Relaxed structures from a DFT study of the Si-terminated fluorite NiSi2(111) / 8 O atoms per nm² / Si-terminated fluorite NiSi2(111) junction

They can include metastable forms and reference structures, such as a clean host or a free molecule. Learned potentials proposed many of the starting structures, and made any amorphous part.

One of the parted halves (Ni20O5Si41), relaxed in r2SCAN with the first 30 atoms held:
66
Lattice="6.5966 0 0 -3.2983 9.5214 0 0 0 39" pbc="T T F"
Si 2.2 0.001 26.884
Si 5.498 1.905 26.884
Si 2.2 3.81 26.884
Si -1.098 5.714 26.884
Si 2.2 7.618 26.884
Ni 4.399 0.001 27.661
Ni 1.101 1.905 27.661
Ni 4.399 3.81 27.661
Ni 1.101 5.714 27.661
Ni -2.198 7.618 27.661
Si 0.001 0.001 28.439
Si 3.3 1.905 28.439
Si 0.001 3.81 28.439
Si 3.3 5.714 28.439
Si 0.001 7.618 28.439
Si 4.399 0.001 29.994
Si 1.101 1.905 29.994
Si 4.399 3.81 29.994
Si 1.101 5.714 29.994
Si -2.198 7.618 29.994
Ni 0.001 0.001 30.771
Ni 3.3 1.905 30.771
Ni 0.001 3.81 30.771
Ni 3.3 5.714 30.771
Ni 0.001 7.618 30.771
Si 2.2 0.001 31.548
Si 5.498 1.905 31.548
Si 2.2 3.81 31.548
Si -1.098 5.714 31.548
Si 2.2 7.618 31.548
O 4.437 0.286 18.889
O 4.178 3.007 19.047
O 1.9 1.48 19.066
O 3.477 8.012 19.096
Si 3.514 1.539 19.453
O 1.009 7.3 19.66
Si 2.047 8.673 19.67
Si 1.139 1.768 20.565
Si 4.398 3.699 20.572
Si 1.217 5.81 20.572
Si -2.361 7.629 20.578
Ni 0.059 3.799 21.331
Ni -0.128 7.577 21.411
Ni 3.31 5.661 21.464
Ni 3.179 9.483 21.541
Ni 3.278 1.868 21.652
Si 5.478 1.912 22.143
Si -1.08 5.648 22.088
Si -1.171 9.497 22.126
Si 2.214 3.757 22.192
Si 2.17 7.573 22.278
Si 0.02 3.805 23.637
Si 3.314 5.685 23.732
Si -0.019 7.618 23.679
Si 6.592 0.003 23.777
Si 3.303 1.899 23.851
Ni -1.079 5.705 24.531
Ni 5.526 1.937 24.589
Ni 2.189 3.814 24.595
Ni 2.194 7.591 24.586
Ni -1.104 9.49 24.583
Si 1.109 1.898 25.321
Si 4.406 3.82 25.311
Si 1.091 5.702 25.329
Si -2.197 7.594 25.314
Si 1.107 9.52 25.304

One of the parted halves (Ni20OSi39), relaxed in r2SCAN with the first 30 atoms held:
60
Lattice="6.5966 0 0 -3.2983 9.5214 0 0 0 39" pbc="T T F"
Si 2.199 0 6.5
Si 5.497 1.904 6.5
Si 2.199 3.809 6.5
Si -1.099 5.713 6.5
Si 2.199 7.617 6.5
Ni 0 0 7.277
Ni 3.298 1.904 7.277
Ni 0 3.809 7.277
Ni 3.298 5.713 7.277
Ni 0 7.617 7.277
Si 4.398 0 8.055
Si 1.099 1.904 8.055
Si 4.398 3.809 8.055
Si 1.099 5.713 8.055
Si -2.199 7.617 8.055
Si 0 0 9.61
Si 3.298 1.904 9.61
Si 0 3.809 9.61
Si 3.298 5.713 9.61
Si 0 7.617 9.61
Ni 4.398 0 10.387
Ni 1.099 1.904 10.387
Ni 4.398 3.809 10.387
Ni 1.099 5.713 10.387
Ni -2.199 7.617 10.387
Si 2.199 0 11.165
Si 5.497 1.904 11.165
Si 2.199 3.809 11.165
Si -1.099 5.713 11.165
Si 2.199 7.617 11.165
Si 4.4 0.007 12.731
Si 1.1 1.909 12.726
Si 4.404 3.803 12.725
Si 1.101 5.716 12.717
Si -2.199 7.621 12.722
Ni 2.182 0.007 13.475
Ni 5.508 1.9 13.495
Ni 2.205 3.817 13.491
Ni -1.097 5.708 13.478
Ni 2.206 7.62 13.464
Si 3.309 1.892 14.294
Si 0.005 3.799 14.299
Si 3.297 5.737 14.299
Si 0.008 7.638 14.277
Si 6.589 0 14.359
Si -1.056 5.682 15.83
Si 2.194 7.624 15.85
Si 2.213 0.019 15.859
Si 5.508 1.918 15.917
Si 2.23 3.856 15.865
Ni 3.294 1.948 16.526
Ni -0.039 7.604 16.514
Ni 6.57 0.032 16.611
Ni 0.051 3.846 16.567
Ni 3.354 5.739 16.572
Si 1.136 1.947 17.279
Si 4.425 3.83 17.286
Si 1.105 5.783 17.31
Si -2.151 7.588 17.401
O -2.814 8.687 18.347

One of the parted halves (Ni20O4Si41), relaxed in r2SCAN with the first 30 atoms held:
65
Lattice="6.5966 0 0 -3.2983 9.5214 0 0 0 39" pbc="T T F"
Si 2.2 0.001 26.884
Si 5.498 1.905 26.884
Si 2.2 3.81 26.884
Si -1.098 5.714 26.884
Si 2.2 7.618 26.884
Ni 4.399 0.001 27.661
Ni 1.101 1.905 27.661
Ni 4.399 3.81 27.661
Ni 1.101 5.714 27.661
Ni -2.198 7.618 27.661
Si 0.001 0.001 28.439
Si 3.3 1.905 28.439
Si 0.001 3.81 28.439
Si 3.3 5.714 28.439
Si 0.001 7.618 28.439
Si 4.399 0.001 29.994
Si 1.101 1.905 29.994
Si 4.399 3.81 29.994
Si 1.101 5.714 29.994
Si -2.198 7.618 29.994
Ni 0.001 0.001 30.771
Ni 3.3 1.905 30.771
Ni 0.001 3.81 30.771
Ni 3.3 5.714 30.771
Ni 0.001 7.618 30.771
Si 2.2 0.001 31.548
Si 5.498 1.905 31.548
Si 2.2 3.81 31.548
Si -1.098 5.714 31.548
Si 2.2 7.618 31.548
O 4.336 0.414 18.967
O 1.825 1.653 19.103
O 4.16 3.129 19.081
O 3.082 8.084 19.227
Si 3.436 1.693 19.477
Si 1.792 8.864 19.977
Si -2.427 7.665 20.492
Si 1.141 1.846 20.65
Si 4.41 3.746 20.633
Si 1.153 5.646 20.676
Ni 0.079 7.599 21.268
Ni 0.025 3.788 21.435
Ni 3.349 5.691 21.463
Ni 0.018 0.041 21.607
Ni 3.274 1.947 21.684
Si -1.048 5.727 22.108
Si -1.044 9.485 22.077
Si 5.471 1.896 22.155
Si 2.201 3.832 22.2
Si 2.223 7.599 22.211
Si -0.014 7.623 23.612
Si -0.003 3.8 23.709
Si 3.317 5.696 23.732
Si 0.008 0.002 23.814
Si 3.302 1.892 23.873
Ni -1.083 5.717 24.543
Ni 5.514 1.918 24.616
Ni 2.184 3.828 24.595
Ni 2.182 7.594 24.554
Ni -1.093 9.482 24.591
Si 1.112 1.897 25.315
Si 4.402 3.822 25.308
Si 1.087 5.715 25.33
Si -2.202 7.599 25.309
Si 1.106 9.509 25.308

One of the parted halves (Ni20O2Si39), relaxed in r2SCAN with the first 30 atoms held:
61
Lattice="6.5966 0 0 -3.2983 9.5214 0 0 0 39" pbc="T T F"
Si 2.199 0 6.5
Si 5.497 1.904 6.5
Si 2.199 3.809 6.5
Si -1.099 5.713 6.5
Si 2.199 7.617 6.5
Ni 0 0 7.277
Ni 3.298 1.904 7.277
Ni 0 3.809 7.277
Ni 3.298 5.713 7.277
Ni 0 7.617 7.277
Si 4.398 0 8.055
Si 1.099 1.904 8.055
Si 4.398 3.809 8.055
Si 1.099 5.713 8.055
Si -2.199 7.617 8.055
Si 0 0 9.61
Si 3.298 1.904 9.61
Si 0 3.809 9.61
Si 3.298 5.713 9.61
Si 0 7.617 9.61
Ni 4.398 0 10.387
Ni 1.099 1.904 10.387
Ni 4.398 3.809 10.387
Ni 1.099 5.713 10.387
Ni -2.199 7.617 10.387
Si 2.199 0 11.165
Si 5.497 1.904 11.165
Si 2.199 3.809 11.165
Si -1.099 5.713 11.165
Si 2.199 7.617 11.165
Si 1.103 1.895 12.726
Si 4.397 3.815 12.723
Si 1.098 5.704 12.723
Si -2.195 7.624 12.727
Si 1.096 9.52 12.727
Ni 5.497 1.911 13.462
Ni 2.201 3.788 13.483
Ni -1.097 5.73 13.483
Ni 2.199 7.607 13.462
Ni -1.096 9.52 13.509
Si -0.007 3.811 14.302
Si 3.292 5.707 14.302
Si 3.287 9.519 14.277
Si 3.311 1.881 14.356
Si 0.013 7.637 14.355
Si 5.49 1.932 15.836
Si 2.22 3.752 15.838
Si -1.078 5.764 15.838
Si 2.193 7.583 15.834
Si -1.111 9.518 15.93
Ni 3.251 9.518 16.496
Ni 3.285 1.868 16.628
Ni 0.017 3.863 16.583
Ni 3.316 5.653 16.582
Ni -0.011 7.648 16.627
Si 1 1.886 17.333
Si -2.298 7.631 17.331
Si 4.464 3.848 17.437
Si 1.166 5.666 17.438
O 3.809 2.719 18.356
O 0.509 6.796 18.355

One of the parted halves (Ni20O3Si41), relaxed in r2SCAN with the first 30 atoms held:
64
Lattice="6.5966 0 0 -3.2983 9.5214 0 0 0 39" pbc="T T F"
Si 2.2 0.001 26.884
Si 5.498 1.905 26.884
Si 2.2 3.81 26.884
Si -1.098 5.714 26.884
Si 2.2 7.618 26.884
Ni 4.399 0.001 27.661
Ni 1.101 1.905 27.661
Ni 4.399 3.81 27.661
Ni 1.101 5.714 27.661
Ni -2.198 7.618 27.661
Si 0.001 0.001 28.439
Si 3.3 1.905 28.439
Si 0.001 3.81 28.439
Si 3.3 5.714 28.439
Si 0.001 7.618 28.439
Si 4.399 0.001 29.994
Si 1.101 1.905 29.994
Si 4.399 3.81 29.994
Si 1.101 5.714 29.994
Si -2.198 7.618 29.994
Ni 0.001 0.001 30.771
Ni 3.3 1.905 30.771
Ni 0.001 3.81 30.771
Ni 3.3 5.714 30.771
Ni 0.001 7.618 30.771
Si 2.2 0.001 31.548
Si 5.498 1.905 31.548
Si 2.2 3.81 31.548
Si -1.098 5.714 31.548
Si 2.2 7.618 31.548
O 4.101 0.521 19.036
O 1.683 1.911 19.039
O 4.101 3.298 19.035
Si 3.291 1.91 19.361
Si 4.411 0.011 20.628
Si 1.098 1.908 20.637
Si 4.411 3.805 20.629
Si 1.11 5.7 20.724
Si -2.188 7.637 20.724
Ni -0.001 0.015 21.455
Ni -0.001 3.805 21.455
Ni 3.33 5.706 21.456
Ni 0.032 7.636 21.455
Ni 3.296 1.91 21.61
Si 5.497 1.911 22.177
Si 2.198 3.827 22.18
Si -1.07 5.736 22.163
Si 2.228 7.608 22.163
Si -1.1 9.516 22.18
Si 0.001 0.005 23.735
Si 0.001 3.808 23.735
Si 3.307 5.711 23.739
Si 0.01 7.624 23.739
Si 3.3 1.906 23.831
Ni 5.513 1.907 24.582
Ni 2.191 3.828 24.573
Ni -1.09 5.72 24.554
Ni 2.208 7.616 24.554
Ni -1.107 9.508 24.573
Si 1.104 1.907 25.326
Si 4.404 3.817 25.315
Si 1.101 5.723 25.328
Si -2.197 7.613 25.328
Si 1.106 9.519 25.315
